Relaxed structures from a DFT study of CH3OH adsorbed on Ru/Si-terminated CsCl-type RuSi(110)

They can include metastable forms and reference structures, such as a clean host or a free molecule. Learned potentials proposed many of the starting structures, and made any amorphous part.

A slab (CH4ORu32Si32), relaxed in rev-vdW-DF2 with the first 32 atoms held:
70
Lattice="10.1525 0 0 -3.3842 9.5719 0 0 0 22.5" pbc="T T F"
Ru 0.846 1.196 6
Si 3.384 1.196 6
Ru 5.922 1.196 6
Si 8.46 1.196 6
Si 0 3.59 6
Ru 2.538 3.59 6
Si 5.076 3.59 6
Ru 7.614 3.59 6
Ru -0.846 5.982 6
Si 1.692 5.982 6
Ru 4.23 5.982 6
Si 6.768 5.982 6
Si -1.692 8.375 6
Ru 0.846 8.375 6
Si 3.384 8.375 6
Ru 5.922 8.375 6
Si 0 0 8.072
Ru 2.538 0 8.072
Si 5.076 0 8.072
Ru 7.614 0 8.072
Ru -0.846 2.393 8.072
Si 1.692 2.393 8.072
Ru 4.23 2.393 8.072
Si 6.768 2.393 8.072
Si -1.692 4.786 8.072
Ru 0.846 4.786 8.072
Si 3.384 4.786 8.072
Ru 5.922 4.786 8.072
Ru -2.538 7.179 8.072
Si 0 7.179 8.072
Ru 2.538 7.179 8.072
Si 5.076 7.179 8.072
Ru 0.85 1.195 10.093
Ru 5.918 1.197 10.085
Ru 2.505 3.611 10.11
Ru 7.611 3.594 10.092
Ru -0.814 5.958 10.112
Ru 4.228 5.978 10.091
Ru 0.84 8.372 10.091
Ru 5.926 8.37 10.086
Si 3.387 1.196 10.182
Si 8.459 1.195 10.172
Si -0.001 3.588 10.205
Si 5.077 3.588 10.182
Si 1.695 5.989 10.205
Si 6.767 5.986 10.183
Si -1.692 8.375 10.184
Si 3.387 8.379 10.174
Ru 7.62 0.005 12.116
Ru 4.226 2.398 12.12
Ru 9.293 2.38 12.127
Ru 5.915 4.791 12.131
Ru -2.527 7.174 12.122
Ru 2.554 7.206 12.126
Ru -0.842 9.571 12.132
Si 1.687 2.36 12.233
Ru 0.854 4.78 12.214
Si 3.401 4.8 12.22
Si 8.429 4.769 12.229
Si 0.01 7.2 12.239
Si 5.086 0.022 12.286
Si 6.758 2.386 12.291
Si 5.094 7.194 12.288
Si 6.766 9.56 12.289
O 0.645 4.706 14.521
H 0.109 3.893 14.623
H 2.437 3.789 15.158
H 2.337 5.575 15.271
C 1.784 4.64 15.411
H 1.432 4.562 16.448

A slab (CH4ORu32Si32), relaxed in rev-vdW-DF2 with the first 32 atoms held:
70
Lattice="10.1525 0 0 -3.3842 9.5719 0 0 0 22.5" pbc="T T F"
Ru 0.846 1.196 6
Si 3.384 1.196 6
Ru 5.922 1.196 6
Si 8.46 1.196 6
Si 0 3.59 6
Ru 2.538 3.59 6
Si 5.076 3.59 6
Ru 7.614 3.59 6
Ru -0.846 5.982 6
Si 1.692 5.982 6
Ru 4.23 5.982 6
Si 6.768 5.982 6
Si -1.692 8.375 6
Ru 0.846 8.375 6
Si 3.384 8.375 6
Ru 5.922 8.375 6
Si 0 0 8.072
Ru 2.538 0 8.072
Si 5.076 0 8.072
Ru 7.614 0 8.072
Ru -0.846 2.393 8.072
Si 1.692 2.393 8.072
Ru 4.23 2.393 8.072
Si 6.768 2.393 8.072
Si -1.692 4.786 8.072
Ru 0.846 4.786 8.072
Si 3.384 4.786 8.072
Ru 5.922 4.786 8.072
Ru -2.538 7.179 8.072
Si 0 7.179 8.072
Ru 2.538 7.179 8.072
Si 5.076 7.179 8.072
Ru 0.85 1.2 10.091
Ru 5.92 1.2 10.085
Ru 2.507 3.614 10.11
Ru 7.615 3.596 10.091
Ru -0.812 5.96 10.112
Ru 4.233 5.979 10.093
Ru 0.84 8.377 10.092
Ru 5.928 8.374 10.086
Si 3.386 1.196 10.182
Si 8.458 1.193 10.174
Si -0.005 3.585 10.205
Si 5.078 3.587 10.182
Si 1.694 5.984 10.206
Si 6.769 5.983 10.184
Si -1.695 8.376 10.183
Si 3.386 8.378 10.172
Ru 2.531 0.005 12.131
Ru 4.224 2.396 12.12
Ru 9.287 2.369 12.126
Ru 5.925 4.782 12.132
Ru -2.53 7.171 12.122
Ru 2.547 7.196 12.127
Ru 4.228 9.566 12.115
Si 1.684 2.372 12.221
Ru 0.854 4.78 12.214
Si 3.414 4.802 12.233
Si 8.443 4.769 12.239
Si 0.005 7.214 12.229
Si 5.079 0.013 12.291
Si 6.751 2.377 12.286
Si 5.087 7.185 12.289
Si 6.76 9.55 12.288
O 0.854 4.999 14.52
H 1.442 5.776 14.625
H 2.312 3.614 15.162
H 0.594 3.114 15.269
C 1.292 3.946 15.411
H 1.245 4.304 16.449

A slab (CH4ORu32Si32), relaxed in rev-vdW-DF2 with the first 32 atoms held:
70
Lattice="10.1525 0 0 -3.3842 9.5719 0 0 0 22.5" pbc="T T F"
Ru 0.846 1.196 6
Si 3.384 1.196 6
Ru 5.922 1.196 6
Si 8.46 1.196 6
Si 0 3.59 6
Ru 2.538 3.59 6
Si 5.076 3.59 6
Ru 7.614 3.59 6
Ru -0.846 5.982 6
Si 1.692 5.982 6
Ru 4.23 5.982 6
Si 6.768 5.982 6
Si -1.692 8.375 6
Ru 0.846 8.375 6
Si 3.384 8.375 6
Ru 5.922 8.375 6
Si 0 0 8.072
Ru 2.538 0 8.072
Si 5.076 0 8.072
Ru 7.614 0 8.072
Ru -0.846 2.393 8.072
Si 1.692 2.393 8.072
Ru 4.23 2.393 8.072
Si 6.768 2.393 8.072
Si -1.692 4.786 8.072
Ru 0.846 4.786 8.072
Si 3.384 4.786 8.072
Ru 5.922 4.786 8.072
Ru -2.538 7.179 8.072
Si 0 7.179 8.072
Ru 2.538 7.179 8.072
Si 5.076 7.179 8.072
Ru 0.812 1.219 10.112
Ru 5.919 1.2 10.093
Ru 2.537 3.583 10.091
Ru 7.646 3.565 10.11
Ru -0.85 5.979 10.091
Ru 4.232 5.979 10.085
Ru 0.84 8.377 10.085
Ru 5.928 8.374 10.092
Si 3.384 1.196 10.184
Si 8.459 1.195 10.206
Si 0.005 3.594 10.205
Si 5.074 3.591 10.182
Si 1.695 5.986 10.174
Si 6.767 5.983 10.182
Si -1.689 8.375 10.183
Si 3.383 8.373 10.172
Ru 2.53 0.008 12.122
Ru 4.228 2.397 12.132
Ru 0.866 4.81 12.126
Ru 5.929 4.783 12.12
Ru -2.531 7.175 12.131
Ru 2.541 7.185 12.115
Ru 4.221 9.555 12.127
Si 1.709 2.409 12.24
Si 6.739 2.377 12.232
Ru 9.299 2.398 12.214
Si -1.684 4.807 12.22
Si 6.763 9.537 12.229
Si 3.401 4.802 12.286
Si 0.009 7.2 12.288
Si 5.073 7.166 12.291
Si 1.681 9.566 12.289
O 9.291 2.181 14.52
H 8.706 1.402 14.622
H 7.825 3.562 15.151
H -0.611 4.065 15.277
C 8.843 3.231 15.409
H 8.881 2.871 16.447

A slab (CH4ORu32Si32), relaxed in rev-vdW-DF2 with the first 32 atoms held:
70
Lattice="10.1525 0 0 -3.3842 9.5719 0 0 0 22.5" pbc="T T F"
Ru 0.846 1.196 6
Si 3.384 1.196 6
Ru 5.922 1.196 6
Si 8.46 1.196 6
Si 0 3.59 6
Ru 2.538 3.59 6
Si 5.076 3.59 6
Ru 7.614 3.59 6
Ru -0.846 5.982 6
Si 1.692 5.982 6
Ru 4.23 5.982 6
Si 6.768 5.982 6
Si -1.692 8.375 6
Ru 0.846 8.375 6
Si 3.384 8.375 6
Ru 5.922 8.375 6
Si 0 0 8.072
Ru 2.538 0 8.072
Si 5.076 0 8.072
Ru 7.614 0 8.072
Ru -0.846 2.393 8.072
Si 1.692 2.393 8.072
Ru 4.23 2.393 8.072
Si 6.768 2.393 8.072
Si -1.692 4.786 8.072
Ru 0.846 4.786 8.072
Si 3.384 4.786 8.072
Ru 5.922 4.786 8.072
Ru -2.538 7.179 8.072
Si 0 7.179 8.072
Ru 2.538 7.179 8.072
Si 5.076 7.179 8.072
Ru 0.849 1.193 10.085
Ru 5.918 1.194 10.091
Ru 2.544 3.588 10.092
Ru 7.609 3.591 10.085
Ru -0.849 5.987 10.093
Ru 4.196 6.005 10.112
Ru 0.878 8.351 10.11
Ru 5.922 8.369 10.091
Si 3.383 1.197 10.182
Si 8.463 1.2 10.174
Si -0.001 3.587 10.172
Si 5.079 3.59 10.183
Si 1.691 5.981 10.205
Si 6.768 5.982 10.184
Si -1.694 8.377 10.182
Si 3.389 8.38 10.205
Ru 7.634 0.025 12.125
Ru -0.843 2.399 12.115
Ru 4.237 2.389 12.131
Ru 0.837 4.769 12.127
Ru 5.914 4.794 12.122
Ru 7.612 7.182 12.132
Ru -0.839 9.569 12.12
Si 5.084 0.021 12.22
Si 3.379 4.752 12.23
Si -0.029 7.163 12.233
Ru 2.532 7.184 12.214
Si 5.094 7.196 12.239
Si 0.017 0.016 12.286
Si 1.689 2.38 12.291
Si 6.777 2.415 12.288
Si 8.45 4.779 12.289
O 2.528 6.969 14.519
H 1.906 6.222 14.632
H 1.146 8.427 15.168
H 2.889 8.841 15.262
C 2.15 8.044 15.41
H 2.187 7.687 16.449

A slab (CH4ORu32Si32), relaxed in rev-vdW-DF2 with the first 32 atoms held:
70
Lattice="10.1525 0 0 -3.3842 9.5719 0 0 0 22.5" pbc="T T F"
Ru 0.846 1.196 6
Si 3.384 1.196 6
Ru 5.922 1.196 6
Si 8.46 1.196 6
Si 0 3.59 6
Ru 2.538 3.59 6
Si 5.076 3.59 6
Ru 7.614 3.59 6
Ru -0.846 5.982 6
Si 1.692 5.982 6
Ru 4.23 5.982 6
Si 6.768 5.982 6
Si -1.692 8.375 6
Ru 0.846 8.375 6
Si 3.384 8.375 6
Ru 5.922 8.375 6
Si 0 0 8.072
Ru 2.538 0 8.072
Si 5.076 0 8.072
Ru 7.614 0 8.072
Ru -0.846 2.393 8.072
Si 1.692 2.393 8.072
Ru 4.23 2.393 8.072
Si 6.768 2.393 8.072
Si -1.692 4.786 8.072
Ru 0.846 4.786 8.072
Si 3.384 4.786 8.072
Ru 5.922 4.786 8.072
Ru -2.538 7.179 8.072
Si 0 7.179 8.072
Ru 2.538 7.179 8.072
Si 5.076 7.179 8.072
Ru 0.877 1.172 10.111
Ru 5.921 1.19 10.091
Ru 2.534 3.586 10.091
Ru 7.617 3.586 10.085
Ru -0.841 5.981 10.093
Ru 4.225 5.984 10.085
Ru 0.813 8.398 10.112
Ru 5.919 8.38 10.093
Si 3.389 1.201 10.205
Si 8.459 1.199 10.182
Si -0.002 3.59 10.182
Si 5.079 3.593 10.174
Si 1.695 5.982 10.183
Si 6.767 5.981 10.172
Si -1.693 8.374 10.206
Si 3.384 8.375 10.184
Ru 7.612 0.004 12.132
Ru -0.839 2.39 12.12
Ru 4.25 2.418 12.126
Ru 0.853 4.782 12.131
Ru 5.925 4.792 12.115
Ru 2.53 7.187 12.122
Ru 7.605 7.163 12.127
Ru 2.533 0.004 12.214
Si 5.094 0.017 12.239
Si 1.699 2.414 12.22
Si -0.005 7.144 12.23
Si 6.739 9.556 12.234
Si 6.786 2.41 12.286
Si 3.393 4.808 12.288
Si 8.458 4.773 12.291
Si 5.066 7.173 12.288
O -0.858 9.362 14.518
H -1.509 8.64 14.634
H 1.218 1.315 15.165
H 2.98 1.637 15.269
C 2.2 0.88 15.41
H 2.213 0.518 16.448
